Relaxed crystal structures

GdIr2B2 (Fddd), relaxed in PBE:
{"group": "Fddd", "origin": 2, "cell": {"a": 5.956, "b": 9.327, "c": 10.718}, "sites": [["Gd", "8a", 0.125, 0.125, 0.125], ["Ir", "16g", 0.125, 0.125, 0.4961], ["B", "16f", 0.125, 0.4442, 0.125]]}

GdCo4B4 (P42/nmc), relaxed in PBE:
{"group": "P4_2/nmc", "origin": 2, "cell": {"a": 5.018, "c": 7.004}, "sites": [["Gd", "2b", 0.75, 0.25, 0.25], ["Co", "8g", 0.25, 0.504, 0.3854], ["B", "8g", 0.25, 0.0752, 0.0899]]}

GdIr4B4 (P42/n), relaxed in PBE:
{"group": "P4_2/n", "origin": 2, "cell": {"a": 7.653, "c": 3.979}, "sites": [["Gd", "2b", 0.25, 0.25, 0.75], ["Ir", "8g", 0.5903, 0.1405, 0.1388], ["B", "8g", 0.5923, 0.028, 0.6396]]}

GdWB4 (Cmmm), relaxed in PBE:
{"group": "Cmmm", "cell": {"a": 7.445, "b": 9.544, "c": 3.638}, "sites": [["Gd", "4i", 0, 0.3003, 0], ["W", "4g", 0.1695, 0, 0], ["B", "4h", 0.3749, 0, 0.5], ["B", "4j", 0, 0.0917, 0.5], ["B", "8q", 0.2243, 0.1575, 0.5]]}

GdCr2B6 (Immm), relaxed in PBE:
{"group": "Immm", "cell": {"a": 3.072, "b": 6.509, "c": 8.3}, "sites": [["Gd", "2a", 0, 0, 0], ["Cr", "4j", 0.5, 0, 0.3454], ["B", "4h", 0, 0.1413, 0.5], ["B", "8l", 0, 0.2375, 0.3034]]}

GdTa2B6 (P6/mmm), relaxed in PBE:
{"group": "P6/mmm", "cell": {"a": 3.137, "c": 10.62}, "sites": [["Gd", "1a", 0, 0, 0], ["Ta", "2e", 0, 0, 0.3483], ["B", "4h", "1/3", "2/3", 0.1899], ["B", "2d", "1/3", "2/3", 0.5]]}

GdTaWB6 (P6mm), relaxed in PBE:
{"group": "P6mm", "cell": {"a": 3.133, "c": 10.484}, "sites": [["Gd", "1a", 0, 0, 0], ["Ta", "1a", 0, 0, 0.3537], ["W", "1a", 0, 0, 0.6525], ["B", "2b", "1/3", "2/3", 0.1927], ["B", "2b", "1/3", "2/3", 0.505], ["B", "2b", "1/3", "2/3", 0.8098]]}

GdV2B6 (P6/mmm), relaxed in PBE:
{"group": "P6/mmm", "cell": {"a": 3.058, "c": 10.134}, "sites": [["Gd", "1a", 0, 0, 0], ["V", "2e", 0, 0, 0.354], ["B", "4h", "1/3", "2/3", 0.2032], ["B", "2d", "1/3", "2/3", 0.5]]}

GdTa2B6 (P6/mmm), relaxed in PBE:
{"group": "P6/mmm", "cell": {"a": 5.464, "c": 3.492}, "sites": [["Gd", "1a", 0, 0, 0], ["Ta", "2c", "1/3", "2/3", 0], ["B", "6k", 0.3393, 0, 0.5]]}
